Relaxed point defects in Li3Mg2Al7Te8Sb4 (P1)

Each is one defect in a periodic cell, named by the atoms that it adds and removes. Nearby atoms may have rearranged, and its site needn't be the most stable one. Unless it was free, the lattice is the bulk crystal's, which may come from another functional.

Te in place of one Mg atom (Al14Li6Mg3Sb8Te17, charge +1, atomic moments summing to 0.6 μB), relaxed in r2SCAN+rVV10:
48
Lattice="-8.6844 -0.0074 7.1919 8.6854 0.0046 7.1931 2.1741 11.5475 -0.0021" pbc="T T T"
Sb 2.129 5.11 2.516
Sb -2.151 5.23 2.607
Te 4.349 8.832 2.576
Te 0.054 8.972 2.59
Te 0.068 1.215 2.763
Al 4.274 6.369 3.442
Al 0.004 6.488 3.411
Mg -2.137 2.634 3.544
Al 2.099 2.621 3.462
Li -2.198 10.119 3.538
Li 2.258 10.197 3.542
Te -6.668 2.679 6.107
Te 2.089 2.737 6.117
Sb -4.361 6.422 6.096
Sb -0.009 6.428 6.115
Sb 4.35 6.423 6.123
Te -2.22 2.638 6.32
Te 2.156 10.15 6.267
Te -2.185 10.161 6.297
Te 6.505 10.165 6.289
Te 6.482 2.687 6.667
Li -0.022 1.261 6.901
Al -2.189 5.149 6.974
Al -6.526 5.176 7.023
Al 2.172 5.209 7.05
Mg -4.475 1.32 7.192
Mg 4.18 1.287 7.22
Al 6.502 5.256 7.168
Al -4.382 8.855 7.159
Al 0.017 8.87 7.18
Al 4.299 8.87 7.156
Al 8.723 8.887 7.176
Li 8.704 1.235 7.289
Te 0.362 1.201 9.587
Sb 2.198 5.153 9.731
Sb -2.131 5.362 9.654
Te 4.289 8.933 9.76
Te 0.04 8.977 9.791
Te -4.53 1.199 9.936
Te 4.29 1.21 9.98
Al 0.073 6.501 10.63
Al 4.364 6.465 10.594
Al 2.246 2.659 10.656
Li -2.211 10.139 10.734
Li 2.191 10.29 10.764
Te -1.7 2.787 10.862
Sb -0.021 6.43 13.314
Te 2.173 10.201 13.488

Te in place of one Al atom (Al13Li6Mg4Sb8Te17, charge +2, atomic moments summing to 0.6 μB), relaxed in r2SCAN+rVV10:
48
Lattice="-8.6844 -0.0074 7.1919 8.6854 0.0046 7.1931 2.1741 11.5475 -0.0021" pbc="T T T"
Te 0.086 1.196 2.636
Sb 2.168 5.097 2.566
Te 4.314 8.898 2.581
Te 0.018 8.961 2.602
Al 4.352 6.416 3.329
Al 0.008 6.463 3.334
Al 2.143 2.538 3.361
Mg -2.1 2.571 3.537
Li -2.198 10.216 3.509
Li 2.204 10.215 3.53
Te 2.045 2.295 5.996
Te -6.578 2.728 6.133
Sb -4.316 6.451 6.117
Sb -0.194 6.56 6.08
Sb 4.557 6.579 6.068
Te -2.093 2.655 6.294
Te 6.556 2.66 6.319
Te -2.183 10.189 6.266
Te 2.167 10.168 6.257
Te 6.544 10.164 6.275
Mg -4.359 1.36 7.131
Al -2.226 5.106 7.136
Al 6.577 5.125 7.133
Al -6.494 5.199 7.055
Te 2.195 5.241 7.066
Mg 4.351 1.302 7.194
Li 8.715 1.27 7.167
Al -4.375 8.898 7.17
Al 8.743 8.896 7.188
Al 0.017 8.987 7.225
Al 4.324 8.992 7.221
Li -0.077 1.18 7.256
Sb -2.154 5.145 9.771
Sb 6.539 5.162 9.766
Te 0.019 9.025 9.817
Te 4.299 8.965 9.807
Te -4.395 1.229 9.88
Te 0.115 1.253 9.895
Te 4.258 1.288 9.944
Sb 2.172 5.245 9.981
Al 4.466 6.509 10.609
Al -0.109 6.553 10.609
Al 2.14 2.604 10.668
Li -2.241 10.2 10.713
Mg -2.126 2.564 10.755
Li 2.196 10.276 10.796
Sb 0.002 6.445 13.313
Te 2.177 10.197 13.491

Sb in place of one Li atom (Al14Li5Mg4Sb9Te16, charge +2), loosely relaxed in r2SCAN+rVV10:
48
Lattice="-8.6844 -0.0074 7.1919 8.6854 0.0046 7.1931 2.1741 11.5475 -0.0021" pbc="T T T"
Te 0.103 1.292 2.442
Sb -2.159 5.183 2.602
Sb 2.163 5.204 2.575
Te 4.281 8.929 2.627
Te -0.015 8.965 2.632
Al 2.17 2.674 3.379
Al 4.377 6.441 3.405
Al -0.029 6.475 3.444
Mg -2.152 2.596 3.53
Li 2.159 10.274 3.536
Li -2.257 10.138 3.553
Te 2.038 2.646 6.073
Sb -4.265 6.44 6.077
Sb 0.006 6.438 6.117
Sb 4.33 6.434 6.091
Te -6.172 2.931 6.166
Te -1.942 2.599 6.317
Te 6.257 2.796 6.305
Te 6.492 10.136 6.274
Te -2.156 10.18 6.293
Te 2.16 10.292 6.311
Al -2.139 5.138 7.047
Al 2.17 5.158 6.992
Al -6.478 5.405 7.115
Al 4.253 8.876 7.133
Mg 4.148 1.217 7.238
Mg -4.153 1.268 7.248
Al 6.486 5.306 7.178
Al -4.255 8.818 7.24
Al 8.594 8.783 7.243
Al 0.061 8.885 7.157
Li 0.088 1.238 7.571
Sb -2.175 5.208 9.69
Sb 2.163 5.162 9.687
Te 4.312 8.897 9.733
Te 0.001 8.947 9.762
Te -4.446 1.196 9.974
Te 4.238 1.22 9.984
Te 0.111 1.252 10.395
Al -0.027 6.45 10.553
Al 4.346 6.434 10.57
Mg -2.235 2.682 10.691
Al 2.237 2.726 10.694
Li -2.205 10.121 10.725
Li 2.191 10.104 10.717
Sb -0.038 6.386 13.274
Te 2.149 9.832 13.431
Sb 0.068 1.316 13.841

Sb in place of one Li atom (Al14Li5Mg4Sb9Te16, charge -2), loosely relaxed in r2SCAN+rVV10:
48
Lattice="-8.6844 -0.0074 7.1919 8.6854 0.0046 7.1931 2.1741 11.5475 -0.0021" pbc="T T T"
Te 0.199 1.394 2.539
Sb 2.155 5.236 2.572
Te 4.391 8.941 2.642
Te 0.006 9.017 2.566
Al 4.379 6.438 3.421
Al -0.026 6.544 3.442
Li 2.191 10.383 3.386
Mg -2.021 2.643 3.519
Al 2.129 2.729 3.525
Li -2.245 10.196 3.518
Sb 4.308 6.469 6.123
Te -6.769 2.724 6.222
Te 2.098 2.766 6.198
Sb -4.148 6.175 6.21
Sb -0.03 6.403 6.168
Sb 8.595 6.614 6.206
Te 2.031 10.155 6.194
Te -2.088 2.466 6.315
Te -2.114 10.237 6.326
Te 6.147 10.29 6.309
Te 6.514 2.813 6.491
Al 2.181 5.246 7.13
Al -6.551 5.261 7.052
Al 8.541 9.242 7.097
Li 0.099 1.17 7.168
Mg -4.494 1.444 7.218
Al -2.044 4.935 7.183
Al 6.472 5.328 7.165
Al -0.01 8.867 7.205
Al 4.122 8.897 7.154
Mg 4.29 1.395 7.256
Al -3.995 8.632 7.276
Te 4.213 8.987 9.745
Te 0.188 1.419 9.817
Sb -2.134 5.123 9.836
Sb 2.194 5.236 9.835
Sb 6.503 5.277 9.812
Te 0.022 8.981 9.805
Te 4.284 1.332 10.033
Te -4.403 1.371 9.987
Al -0.036 6.492 10.695
Al 4.374 6.534 10.703
Al 2.188 2.734 10.785
Li -2.148 10.298 10.802
Li 2.09 10.498 10.866
Mg -2.057 2.545 10.955
Te 2.607 8.964 13.083
Sb 1.216 11.331 13.512

Sb in place of one Li atom (Al14Li5Mg4Sb9Te16, charge -4), loosely relaxed in r2SCAN+rVV10:
48
Lattice="-8.6844 -0.0074 7.1919 8.6854 0.0046 7.1931 2.1741 11.5475 -0.0021" pbc="T T T"
Te 0.11 9.06 2.441
Sb 2.116 5.203 2.511
Te 0.048 1.289 2.589
Te 4.754 8.843 2.79
Al 2.121 2.646 3.337
Li 2.436 10.177 3.331
Mg -2.141 2.727 3.382
Al 4.385 6.372 3.422
Al -0.013 6.596 3.386
Sb 8.646 11.499 5.437
Te 2.163 2.534 6.03
Te -6.676 2.697 6.06
Sb -0.03 6.288 6.094
Sb 4.146 6.439 6.13
Te -2.083 10.022 6.135
Te -2.161 2.533 6.181
Sb -4.299 6.275 6.189
Te 1.97 10.149 6.156
Te 6.529 3.204 6.441
Te 5.942 9.925 6.535
Te -5.914 10.118 6.616
Al 8.809 9.361 6.89
Mg 4.499 1.12 6.955
Mg -4.474 1.223 7.046
Li 0.027 1.183 7.049
Li 8.426 1.241 7.015
Al 2.152 4.996 7.019
Al -6.619 5.234 6.999
Al -2.182 4.991 7.126
Al 6.507 5.672 7.085
Al 0.013 8.753 7.134
Al 3.861 8.788 7.349
Al -4.018 8.658 7.392
Te 0.158 1.253 9.718
Sb 2.144 5.125 9.725
Sb 6.501 5.39 9.736
Te -0.011 8.919 9.693
Te -4.521 1.235 9.782
Te 4.285 1.297 9.82
Sb -2.168 4.956 9.803
Te 4.002 8.907 9.983
Li 6.405 10.12 10.369
Al -0.081 6.455 10.543
Al 2.143 2.614 10.583
Al 4.291 6.441 10.7
Mg -2.147 2.32 10.961
Li 2.002 10.399 11.151
Sb 0.041 6.753 13.247

Sb in place of one Li atom (Al14Li5Mg4Sb9Te16, charge +1, atomic moments summing to 0.4 μB), loosely relaxed in r2SCAN+rVV10:
48
Lattice="-8.6844 -0.0074 7.1919 8.6854 0.0046 7.1931 2.1741 11.5475 -0.0021" pbc="T T T"
Te 0.092 1.206 2.493
Sb 2.154 5.201 2.552
Te 4.304 8.918 2.618
Te 0 8.978 2.62
Al 2.148 2.657 3.362
Al 4.379 6.423 3.396
Al -0.022 6.483 3.441
Mg -2.158 2.596 3.477
Li -2.237 10.181 3.548
Li 2.183 10.247 3.577
Te 2.028 2.689 6.064
Sb -4.212 6.412 6.086
Sb -0.003 6.456 6.12
Sb 4.315 6.499 6.083
Te -6.33 2.983 6.193
Te -1.962 2.574 6.277
Te -2.147 10.238 6.297
Te 6.499 10.221 6.293
Te 2.153 10.322 6.336
Te 6.377 2.838 6.371
Al -2.118 5.09 7.046
Al 2.175 5.196 6.997
Al 6.435 5.31 7.149
Al -6.475 5.443 7.08
Al 4.266 8.927 7.134
Mg -4.267 1.387 7.197
Mg 4.219 1.361 7.206
Al -4.171 8.777 7.235
Al 8.556 8.774 7.23
Al 0.048 8.911 7.159
Li 0.078 1.285 7.553
Sb -2.164 5.18 9.693
Sb 2.167 5.165 9.7
Te 4.337 8.901 9.738
Sb 6.536 5.206 9.775
Te -0.009 8.952 9.765
Te -4.432 1.235 9.948
Te 4.201 1.258 9.971
Te 0.091 1.24 10.339
Al 4.359 6.432 10.582
Al -0.031 6.451 10.562
Li 2.201 10.127 10.677
Li -2.206 10.166 10.736
Mg -2.22 2.681 10.805
Al 2.187 2.73 10.753
Sb -0.08 6.39 13.278
Te 2.189 9.557 13.366
Sb 0.107 0.838 13.95

Sb in place of one Li atom (Al14Li5Mg4Sb9Te16, charge -1, atomic moments summing to 0.4 μB), loosely relaxed in r2SCAN+rVV10:
48
Lattice="-8.6844 -0.0074 7.1919 8.6854 0.0046 7.1931 2.1741 11.5475 -0.0021" pbc="T T T"
Te 0.103 1.315 2.585
Sb -2.147 5.217 2.595
Sb 2.148 5.212 2.553
Te 4.344 8.922 2.58
Te 0.029 9.017 2.621
Al 4.364 6.432 3.402
Al -0.02 6.524 3.434
Mg -2.114 2.61 3.543
Al 2.082 2.7 3.475
Li -2.22 10.211 3.526
Li 2.213 10.332 3.513
Sb 4.319 6.442 6.103
Te -6.772 2.776 6.239
Te 2.021 2.753 6.161
Sb -4.155 6.207 6.157
Sb -0.014 6.438 6.155
Sb 8.605 6.634 6.209
Te -2.089 2.491 6.336
Te 2.115 10.197 6.271
Te -2.072 10.253 6.315
Te 6.264 10.277 6.285
Te 6.439 2.789 6.418
Sb 10.089 11.504 6.692
Al -6.54 5.301 7.044
Al -2.045 4.981 7.142
Al 2.171 5.231 7.098
Al 6.494 5.304 7.144
Al 4.212 8.87 7.131
Mg 4.21 1.405 7.235
Mg -4.502 1.469 7.197
Al -3.967 8.651 7.214
Al 0.042 8.893 7.212
Al 8.628 9.25 7.178
Li 0.064 1.199 7.294
Te 4.32 8.91 9.726
Sb -2.126 5.201 9.787
Sb 2.164 5.211 9.805
Te 0.031 9.013 9.819
Te -4.461 1.337 9.965
Te 0.081 1.35 9.953
Te 4.196 1.327 10.016
Al 4.39 6.449 10.647
Al -0.021 6.52 10.696
Li -2.216 10.252 10.741
Li 2.253 10.352 10.729
Al 2.108 2.725 10.797
Mg -2.172 2.652 10.861
Te 2.569 9.07 13.083

Sb in place of one Li atom (Al14Li5Mg4Sb9Te16, charge -3, atomic moments summing to 0.5 μB), relaxed in r2SCAN+rVV10:
48
Lattice="-8.6844 -0.0074 7.1919 8.6854 0.0046 7.1931 2.1741 11.5475 -0.0021" pbc="T T T"
Sb 2.133 5.186 2.51
Te 0.128 9.038 2.467
Te 0.049 1.29 2.616
Te 4.7 8.883 2.76
Al 2.124 2.64 3.372
Mg -2.139 2.716 3.435
Al 4.382 6.398 3.392
Al -0.005 6.562 3.373
Li 2.408 10.196 3.374
Sb 8.51 11.344 5.349
Te 2.172 2.538 6.063
Te -6.647 2.726 6.096
Sb -0.016 6.302 6.077
Sb 4.185 6.418 6.102
Te -2.083 10.074 6.122
Te -2.146 2.576 6.228
Sb -4.296 6.35 6.175
Te 1.982 10.171 6.159
Te 6.537 3.121 6.399
Te 5.984 9.961 6.606
Al 8.813 9.288 6.947
Mg 4.518 1.165 7.037
Al 2.159 5.013 7.015
Al -6.585 5.259 7.005
Li 0.024 1.203 7.112
Mg -4.441 1.258 7.08
Li 8.476 1.257 7.057
Al -2.179 5.051 7.116
Al 6.526 5.602 7.084
Al 0.007 8.766 7.099
Al 3.864 8.766 7.28
Al -4.034 8.744 7.362
Sb 2.148 5.123 9.72
Sb 6.503 5.356 9.731
Te -0.045 8.894 9.657
Te -4.539 1.191 9.819
Te 0.138 1.243 9.798
Sb -2.176 4.989 9.784
Te 4.281 1.3 9.874
Te 4.03 8.893 9.911
Li 6.421 10.12 10.401
Al -0.072 6.444 10.534
Al 2.138 2.625 10.617
Al 4.297 6.442 10.674
Mg -2.187 2.364 10.894
Li 1.974 10.298 11.027
Sb 0.04 6.717 13.241
Te 2.713 10.147 13.708

Sb in place of one Li atom (Al14Li5Mg4Sb9Te16, charge +3, atomic moments summing to 0.6 μB), relaxed in r2SCAN+rVV10:
48
Lattice="-8.6844 -0.0074 7.1919 8.6854 0.0046 7.1931 2.1741 11.5475 -0.0021" pbc="T T T"
Sb 2.167 5.145 2.469
Te 4.655 8.735 2.614
Te -0.217 8.848 2.632
Te -0.05 1.585 2.673
Sb 2.251 10.26 3.28
Al 4.348 6.24 3.493
Al 0.014 6.313 3.484
Al 2.183 2.712 3.554
Li -2.383 10.273 3.612
Mg -2.421 2.709 3.713
Sb -4.314 6.408 6.049
Te -6.587 2.705 6.111
Sb -0.007 6.398 6.142
Sb 4.357 6.381 6.139
Te 2.099 2.711 6.174
Te 2.218 10.207 6.201
Te 6.57 2.672 6.25
Te -2.162 10.217 6.32
Te 6.572 10.228 6.307
Te -2.118 2.656 6.406
Al -6.502 5.198 6.965
Al 6.549 5.153 7.037
Al -2.194 5.18 7.09
Al 2.171 5.195 7.09
Al -4.284 8.808 7.131
Al 4.433 8.833 7.093
Al 8.704 8.846 7.145
Al -0.004 8.852 7.115
Li 0.039 1.314 7.231
Mg -4.41 1.396 7.208
Mg 4.341 1.413 7.191
Li 8.707 1.369 7.15
Sb 2.145 5.108 9.744
Sb -2.121 5.22 9.726
Sb 6.543 5.194 9.686
Te 4.288 8.878 9.695
Te 0.178 8.995 9.718
Te 0.045 1.15 9.897
Te 4.172 1.257 9.934
Te -4.524 1.242 9.954
Al 4.341 6.391 10.543
Al 2.038 2.601 10.645
Al 0.023 6.502 10.565
Mg -2.167 2.585 10.674
Li -1.964 10.261 10.782
Li 2.295 10.243 10.98
Sb -0.003 6.434 13.266
Te 2.219 10.215 13.792

Sb in place of one Mg atom (Al14Li6Mg3Sb9Te16, charge +1), loosely relaxed in r2SCAN+rVV10:
48
Lattice="-8.6844 -0.0074 7.1919 8.6854 0.0046 7.1931 2.1741 11.5475 -0.0021" pbc="T T T"
Sb 2.141 5.116 2.539
Te 4.324 8.828 2.582
Te 0.048 8.974 2.609
Te -0.041 1.237 2.737
Al 2 2.618 3.443
Al 4.312 6.365 3.434
Al -0.003 6.482 3.41
Li -2.199 10.165 3.51
Mg -2.189 2.659 3.594
Li 2.243 10.222 3.565
Te -6.598 2.737 6.112
Te 2.159 2.717 6.108
Sb -4.321 6.427 6.108
Sb -0.002 6.422 6.116
Sb 4.362 6.451 6.117
Te -2.151 10.141 6.266
Te 2.173 10.193 6.293
Te 6.54 10.206 6.31
Te -2.114 2.643 6.361
Te 6.661 2.739 6.478
Al 2.187 5.21 7.032
Mg -4.412 1.316 7.051
Li 0.076 1.273 7.105
Al -6.496 5.218 7.052
Al -2.168 5.159 7.053
Al 6.528 5.29 7.14
Mg 4.341 1.364 7.187
Al -4.351 8.86 7.168
Al 0.049 8.866 7.173
Al 4.317 8.9 7.165
Al 8.75 8.916 7.195
Li 8.804 1.231 7.258
Sb -2.123 5.243 9.735
Sb 2.206 5.182 9.717
Te -4.799 1.038 9.752
Te 0.25 1.251 9.803
Sb 6.533 5.224 9.776
Te 0.014 8.944 9.787
Te 4.299 8.943 9.77
Te 4.253 1.262 9.951
Al 0.063 6.467 10.644
Al 4.379 6.471 10.599
Sb -2.222 2.49 10.722
Al 2.215 2.714 10.669
Li -2.221 10.077 10.762
Li 2.175 10.24 10.772
Sb 0.014 6.468 13.328
Te 2.207 10.203 13.493

Li in place of one Te atom (Al14Li7Mg4Sb8Te15, charge +3), relaxed in r2SCAN+rVV10:
48
Lattice="-8.6844 -0.0074 7.1919 8.6854 0.0046 7.1931 2.1741 11.5475 -0.0021" pbc="T T T"
Li 0.04 1.49 0.432
Li 2.223 10.38 2.028
Sb 2.149 5.17 2.578
Te 4.374 8.889 2.665
Te -0.019 8.956 2.685
Te 0.114 1.191 3.149
Al 4.453 6.339 3.344
Al -0.132 6.389 3.351
Mg -2.181 2.611 3.598
Al 2.168 2.686 3.591
Li -2.254 10.202 3.604
Li 2.174 8.004 4.189
Sb -4.343 6.473 6.148
Sb 0.007 6.458 6.093
Sb 4.348 6.462 6.076
Te -6.635 2.722 6.212
Te 2.206 2.855 6.239
Te -2.166 2.734 6.348
Te 6.646 2.68 6.363
Te -2.315 10.301 6.354
Te 6.67 10.326 6.357
Al -6.514 5.216 7.068
Al -2.198 5.209 7.121
Al 6.535 5.182 7.078
Li 0.057 1.567 7.209
Al 2.19 5.307 7.186
Al -4.437 8.888 7.209
Al 8.782 8.911 7.226
Mg -4.402 1.508 7.319
Mg 4.371 1.519 7.347
Al -0.639 8.628 7.396
Al 5.009 8.626 7.374
Sb 6.426 5.157 9.721
Te 0.121 1.235 9.847
Sb -2.063 5.143 9.759
Sb 2.154 5.164 9.838
Te 4.279 8.93 9.78
Te 0.038 9.008 9.809
Te -4.436 1.294 10.05
Te 4.219 1.252 10.064
Al 2.102 2.633 10.731
Al 4.333 6.438 10.652
Al 0 6.497 10.662
Mg -2.081 2.563 10.784
Li -2.188 10.249 10.794
Li 2.212 10.342 10.842
Sb -0.002 6.487 13.35
Te 2.174 10.347 13.625

Li in place of one Te atom (Al14Li7Mg4Sb8Te15, charge -1), relaxed in r2SCAN+rVV10:
48
Lattice="-8.6844 -0.0074 7.1919 8.6854 0.0046 7.1931 2.1741 11.5475 -0.0021" pbc="T T T"
Li 0.027 1.315 0.258
Li 2.211 10.227 1.904
Sb 2.14 5.077 2.592
Sb -2.169 5.167 2.609
Te 4.327 8.851 2.748
Te 0.012 8.926 2.754
Te 0.07 1.09 3.072
Al 4.337 6.316 3.536
Al -0.014 6.378 3.543
Al 2.161 2.589 3.595
Li -2.332 10.133 3.597
Mg -2.193 2.615 3.669
Li 2.175 10.054 4.81
Te -6.587 2.674 6.199
Sb -4.318 6.416 6.159
Sb 0.011 6.522 6.221
Sb 4.333 6.515 6.208
Te 2.128 2.678 6.254
Te -2.084 2.636 6.433
Te 6.609 2.669 6.393
Te -2.246 10.151 6.369
Te 6.597 10.167 6.363
Al 0.385 9.237 6.948
Al 3.976 9.215 6.939
Al -6.508 5.189 7.08
Al 2.176 5.226 7.104
Al 6.478 5.215 7.136
Li 0.045 1.002 7.18
Mg -4.368 1.287 7.204
Mg 4.372 1.294 7.225
Al -2.13 5.199 7.156
Al -4.32 8.837 7.272
Al 8.681 8.873 7.272
Te 4.267 8.884 9.672
Te 0.091 8.964 9.695
Sb 2.152 5.127 9.811
Sb -2.147 5.176 9.815
Te 0.097 1.175 9.909
Te -4.435 1.227 9.997
Te 4.238 1.236 10.01
Al -0.011 6.525 10.618
Al 4.348 6.464 10.612
Al 2.105 2.608 10.704
Mg -2.108 2.583 10.793
Li -2.09 10.126 10.784
Li 2.224 10.156 10.844
Sb -0.012 6.439 13.361
Te 2.188 10.18 13.627

Li in place of one Te atom (Al14Li7Mg4Sb8Te15, charge -3), loosely relaxed in r2SCAN+rVV10:
48
Lattice="-8.6844 -0.0074 7.1919 8.6854 0.0046 7.1931 2.1741 11.5475 -0.0021" pbc="T T T"
Li 2.159 10.233 1.827
Sb 2.161 5.062 2.599
Te 0.01 8.83 2.618
Te 4.286 8.929 2.697
Te -0.002 1.205 2.879
Al 2.152 2.541 3.543
Al -0.043 6.33 3.494
Al 4.298 6.42 3.541
Mg -2.267 2.62 3.744
Li -2.067 10.111 3.998
Li 2.365 10.35 4.69
Te -0.049 10.652 6.143
Te 2.016 2.511 6.212
Te -6.529 2.642 6.212
Sb 8.649 6.342 6.21
Sb -0.05 6.387 6.191
Sb 4.23 6.521 6.227
Sb -4.358 6.745 6.217
Te 6.431 2.685 6.323
Te 6.439 10.069 6.429
Te -2.438 2.78 6.47
Mg -4.485 0.551 7.066
Li -0.343 1.082 7.08
Al 2.12 5.098 7.054
Al -6.437 5.215 7.082
Al 6.38 5.214 7.143
Al -2.295 5.295 7.127
Al 8.627 8.861 7.145
Al 3.601 9.106 7.093
Al -4.049 9.436 7.129
Mg 4.282 1.173 7.229
Li 8.61 1.38 7.274
Al 1.033 8.581 7.479
Sb 2.139 5.14 9.786
Sb -2.231 5.201 9.801
Sb 6.422 5.165 9.814
Te 4.349 8.971 9.802
Te -4.479 1.146 9.887
Te 0.058 1.231 9.861
Te -0.064 8.895 9.935
Te 4.194 1.182 10.038
Mg -2.203 2.58 10.7
Al 2.083 2.624 10.732
Al -0.059 6.416 10.71
Al 4.298 6.533 10.689
Li 2.175 10.184 10.825
Li -2.239 10.155 10.933
Te 2.064 10.247 13.571

Li in place of one Te atom (Al14Li7Mg4Sb8Te15, charge +2, atomic moments summing to 0.4 μB), relaxed in r2SCAN+rVV10:
48
Lattice="-8.6844 -0.0074 7.1919 8.6854 0.0046 7.1931 2.1741 11.5475 -0.0021" pbc="T T T"
Li 0.038 1.474 0.335
Li 2.207 10.394 2.058
Sb 2.195 5.178 2.57
Te -0.021 8.935 2.683
Te 4.384 8.942 2.696
Te 0.116 1.27 3.049
Al 4.473 6.385 3.34
Al -0.095 6.358 3.387
Mg -2.194 2.624 3.629
Al 2.197 2.695 3.581
Li -2.261 10.188 3.626
Li 2.146 8.084 4.287
Sb 4.359 6.429 6.077
Sb -4.312 6.484 6.141
Sb 0.058 6.531 6.083
Te -6.623 2.733 6.192
Te 2.195 2.816 6.232
Te 6.631 2.677 6.319
Te -2.289 10.322 6.348
Te -2.19 2.71 6.373
Te 6.661 10.293 6.364
Al -6.474 5.218 7.064
Al -2.11 5.24 7.051
Al 6.553 5.166 7.084
Li 0.036 1.501 7.167
Al 2.156 5.29 7.158
Al -4.344 8.914 7.211
Al 8.786 8.895 7.236
Mg -4.429 1.444 7.309
Mg 4.373 1.493 7.326
Al 4.992 8.598 7.377
Al -1.273 8.247 7.707
Sb -2.026 5.228 9.712
Sb 6.442 5.165 9.724
Te 0.123 1.283 9.83
Sb 2.153 5.182 9.821
Te 4.263 8.944 9.774
Te 0.133 9.024 9.757
Te 4.223 1.252 10.046
Te -4.415 1.285 10.055
Al 4.337 6.447 10.643
Mg -2.085 2.641 10.727
Al 2.12 2.661 10.713
Al 0.033 6.577 10.682
Li -2.073 10.203 10.799
Li 2.208 10.412 10.885
Sb 0.018 6.469 13.367
Te 2.179 10.316 13.649

Li in place of one Te atom (Al14Li7Mg4Sb8Te15, charge -2, atomic moments summing to 0.3 μB), relaxed in r2SCAN+rVV10:
48
Lattice="-8.6844 -0.0074 7.1919 8.6854 0.0046 7.1931 2.1741 11.5475 -0.0021" pbc="T T T"
Li 2.109 10.226 1.817
Sb 2.185 5.069 2.592
Te -0.042 8.838 2.616
Te 4.258 8.944 2.695
Te 0.024 1.19 2.895
Al 2.171 2.546 3.529
Al -0.013 6.336 3.486
Al 4.313 6.433 3.522
Mg -2.242 2.602 3.754
Li -2.073 10.13 4.018
Li 2.396 10.337 4.677
Te -0.04 10.753 6.124
Te 2.004 2.506 6.207
Te -6.557 2.652 6.221
Sb 8.65 6.338 6.191
Sb 0.033 6.425 6.188
Sb 4.276 6.395 6.219
Sb -4.362 6.775 6.224
Te 6.425 2.625 6.32
Te 6.271 10.037 6.402
Te -2.473 2.896 6.466
Mg -4.528 0.64 7.077
Li -0.421 1.25 7.112
Al 2.136 5.048 7.082
Al -6.424 5.231 7.081
Al -2.262 5.399 7.149
Al -4.162 9.488 7.093
Al 6.438 5.139 7.152
Al 8.5 8.827 7.162
Al 3.684 8.864 7.22
Mg 4.255 1.159 7.251
Li 8.604 1.367 7.3
Al 1.035 8.692 7.364
Sb 2.17 5.108 9.808
Sb 6.47 5.14 9.82
Sb -2.202 5.222 9.812
Te 0.019 8.893 9.841
Te -4.458 1.142 9.895
Te 0.07 1.221 9.852
Te 4.366 8.931 9.856
Te 4.209 1.164 10.055
Mg -2.184 2.585 10.691
Al 2.093 2.596 10.744
Al -0.017 6.421 10.686
Al 4.337 6.474 10.715
Li 2.192 10.2 10.839
Li -2.205 10.122 10.866
Te 1.915 10.254 13.565

Li in place of one Sb atom (Al14Li7Mg4Sb7Te16, charge +2), relaxed in r2SCAN+rVV10:
48
Lattice="-8.6844 -0.0074 7.1919 8.6854 0.0046 7.1931 2.1741 11.5475 -0.0021" pbc="T T T"
Sb 2.322 5.103 2.619
Te 4.466 8.614 2.615
Te 0.066 8.996 2.602
Te 0.191 1.173 2.701
Sb -2.156 5.223 2.822
Al 0.149 6.524 3.41
Al 2.172 2.603 3.514
Mg -2.081 2.431 3.586
Al 4.718 6.099 3.572
Li -2.218 10.133 3.57
Li 2.335 10.14 3.596
Al -2.188 5.031 5.726
Sb -4.425 6.41 6.114
Sb 0.065 6.414 6.114
Te -6.574 2.626 6.178
Te 2.106 2.635 6.18
Te 6.571 2.705 6.311
Sb 8.636 6.347 6.284
Sb 4.387 6.364 6.26
Te 6.508 10.159 6.282
Te -2.069 2.562 6.388
Te -2.181 10.158 6.369
Te 2.165 10.169 6.353
Al -6.503 5.075 7.129
Al 2.172 5.093 7.105
Li 8.684 1.246 7.21
Mg 4.349 1.327 7.185
Al -4.41 8.859 7.182
Al 0.046 8.856 7.193
Al 4.327 8.863 7.205
Al 8.694 8.866 7.185
Li 0.106 1.226 7.339
Mg -4.389 1.347 7.272
Al 6.494 5.085 7.316
Li -2.208 7.042 8.418
Sb 2.048 5.088 9.791
Te -0.136 8.655 9.823
Te 4.221 8.969 9.814
Te 4.238 1.228 9.956
Te -4.239 1.485 10.024
Te -0.096 1.488 9.997
Al 4.209 6.501 10.607
Al 2.131 2.588 10.7
Mg -2.135 3.276 10.737
Li -2.201 10.32 10.671
Li 2.013 10.342 10.702
Al -0.263 6.169 10.785
Te 2.157 10.145 13.485

Li in place of one Sb atom (Al14Li7Mg4Sb7Te16, charge +4), relaxed in r2SCAN+rVV10:
48
Lattice="-8.6844 -0.0074 7.1919 8.6854 0.0046 7.1931 2.1741 11.5475 -0.0021" pbc="T T T"
Te 4.503 8.709 2.509
Sb 2.08 4.985 2.554
Te 0.107 8.998 2.647
Sb -2.185 5.162 2.708
Te 0.105 1.171 2.788
Al 0.011 6.516 3.381
Li 2.377 10.163 3.541
Al 2.122 2.519 3.585
Li -2.196 10.077 3.584
Mg -2.115 2.444 3.709
Al 3.769 6.57 3.708
Al -2.2 5.103 5.678
Sb -4.446 6.44 6.068
Sb 0.064 6.437 6.092
Te -6.638 2.634 6.21
Te 2.184 2.646 6.211
Sb 4.347 6.421 6.275
Sb 8.674 6.424 6.28
Te 2.25 10.202 6.261
Te -2.156 10.132 6.355
Te 6.523 10.177 6.353
Te 6.597 2.616 6.459
Te -2.075 2.701 6.511
Mg -4.386 1.348 7.148
Al -6.499 5.1 7.079
Al 2.15 5.111 7.071
Al -4.47 8.908 7.053
Al 0.15 8.909 7.082
Li 0.097 1.254 7.156
Al 6.506 5.092 7.157
Al 4.338 8.914 7.248
Al 8.709 8.918 7.247
Li 8.734 1.213 7.336
Mg 4.337 1.295 7.348
Li -2.121 7.372 8.252
Sb 2.194 4.977 9.738
Te -0.113 8.804 9.738
Te 0.085 1.287 9.83
Te 4.238 8.951 9.836
Te -4.441 1.265 9.917
Te 4.259 1.178 10.092
Al 4.275 6.473 10.556
Li 2.076 10.291 10.714
Al 2.139 2.51 10.776
Li -2.224 10.257 10.833
Al 0.571 6.623 10.908
Mg -2.14 2.242 10.966
Te 2.107 10.22 13.454
